Relaxed structures: P63mc CdS(0001)A on R-3c Al2O3(0001)

4 cells of CdS(0001)A on 3 of Al2O3(0001), with [2-1-10] along [10-10]; the film is strained by −0.9% and −0.9% in the plane and +0.8% along its normal. The learned potential PET-MAD placed the film on the substrate, for up to three pairs of terminations. DFT then relaxed up to 6 Å on each side of the interface, with the rest of the substrate held and the rest of the film rigid, and the same atoms of each slab alone.

The strained slab of P63mc CdS(0001)A alone (28 Cd and 28 S atoms), relaxed in r2SCAN+rVV10:
56
Lattice="0 8.2256 0 -7.1236 -4.1128 0 0 0 38.4" pbc="T T F"
S -0.012 2.738 7.635
Cd -6.063 -3.226 9.119
Cd -6.064 0.476 9.119
Cd -2.152 2.74 9.12
S -4.763 2.735 9.739
Cd -2.379 -1.369 10.156
S -4.781 -1.376 10.345
S -1.186 4.773 10.346
S -1.181 0.71 10.353
Cd -4.764 2.733 12.462
Cd -4.791 -1.38 12.848
Cd -1.189 4.766 12.849
Cd -1.189 0.7 12.855
S -5.95 -3.434 13.622
S -2.388 -1.378 13.622
S -5.95 0.678 13.622
S -2.388 2.735 13.622
Cd -5.952 -3.435 16.158
Cd -2.39 -1.379 16.158
Cd -5.952 0.677 16.158
Cd -2.39 2.734 16.158
S -4.764 -1.378 17.031
S -1.202 0.678 17.031
S -4.764 2.735 17.031
S -1.202 4.791 17.031
Cd -4.762 -1.378 19.566
Cd -1.2 0.678 19.566
Cd -4.762 2.734 19.566
Cd -1.2 4.791 19.566
S -5.95 -3.434 20.439
S -2.388 -1.378 20.439
S -5.95 0.678 20.439
S -2.388 2.735 20.439
Cd -5.952 -3.435 22.975
Cd -2.39 -1.379 22.975
Cd -5.952 0.677 22.975
Cd -2.39 2.734 22.975
S -4.764 -1.378 23.848
S -1.202 0.678 23.848
S -4.764 2.735 23.848
S -1.202 4.791 23.848
Cd -4.775 -1.369 26.385
Cd -1.209 0.678 26.384
Cd -4.773 2.728 26.385
Cd -1.201 4.791 26.386
S -5.964 -3.433 27.248
S -5.958 0.681 27.198
S -2.393 -1.371 27.253
S -2.392 2.729 27.253
Cd -2.623 3.108 29.743
Cd -5.529 4.797 29.741
Cd -2.62 6.479 29.745
Cd -5.967 0.682 29.758
S -4.805 -1.323 30.749
S -1.164 4.792 30.744
S -4.809 2.689 30.752
